Relaxed point defects in ZrVZn4 (P4/mmm)

Each is one defect in a periodic cell, named by the atoms that it adds and removes. Nearby atoms may have rearranged, and its site needn't be the most stable one. Unless it was free, the lattice is the bulk crystal's, which may come from another functional.

One interstitial H atom (HV8Zn32Zr8, net moment 1.9 μB), relaxed in r2SCAN with the lattice free:
49
Lattice="5.8243 -5.8244 0 -5.8243 0 10.9388 -23.2974 0 21.8776" pbc="T T T"
Zn -0.009 -2.901 3.679
Zn -2.895 -0.014 3.679
V 1.46 -4.37 5.449
V -1.452 -1.458 5.458
Zn -2.885 -2.891 7.243
Zn 0.007 -5.824 7.252
Zn -4.364 -4.37 8.706
Zn -1.453 -4.37 8.868
Zn -7.276 -1.458 8.871
Zn -4.364 -1.459 8.868
H -4.364 -4.37 10.641
Zr -5.828 -2.906 10.929
Zr -8.724 -0.01 10.929
Zn -7.27 -4.37 12.994
Zn -10.188 -1.452 12.994
Zn -7.276 -1.458 12.995
Zn -4.364 -4.37 13.089
Zn -8.735 -5.824 14.607
Zn -11.642 -2.916 14.607
Zn -8.735 -2.916 14.607
Zn -11.657 -0.014 14.618
V -10.188 -4.37 16.41
V -7.276 -4.37 16.399
V -13.101 -1.458 16.397
V -10.188 -1.458 16.399
Zn -14.559 -2.916 18.191
Zn -11.668 -2.891 18.181
Zn -17.492 -0.025 18.181
Zn -14.534 -0.025 18.181
Zn -16.013 -4.37 19.805
Zn -13.099 -4.37 19.807
Zn -18.925 -1.458 19.81
Zn -16.013 -1.456 19.807
Zr -20.373 -2.906 21.868
Zr -17.468 -2.915 21.872
Zr -14.558 -2.915 21.872
Zr -20.382 -0.001 21.872
Zr -17.477 -0.01 21.868
Zn -18.931 -4.37 23.933
Zn -16.013 -4.37 23.937
Zn -21.837 -1.464 23.933
Zn -18.925 -1.458 23.934
Zn -17.467 -5.824 25.546
Zn -20.368 -2.901 25.556
V -18.925 -4.37 27.338
V -21.837 -1.458 27.338
Zn -20.383 -5.824 29.13
Zn -23.291 -2.916 29.13
Zr -29.117 -0.001 32.811
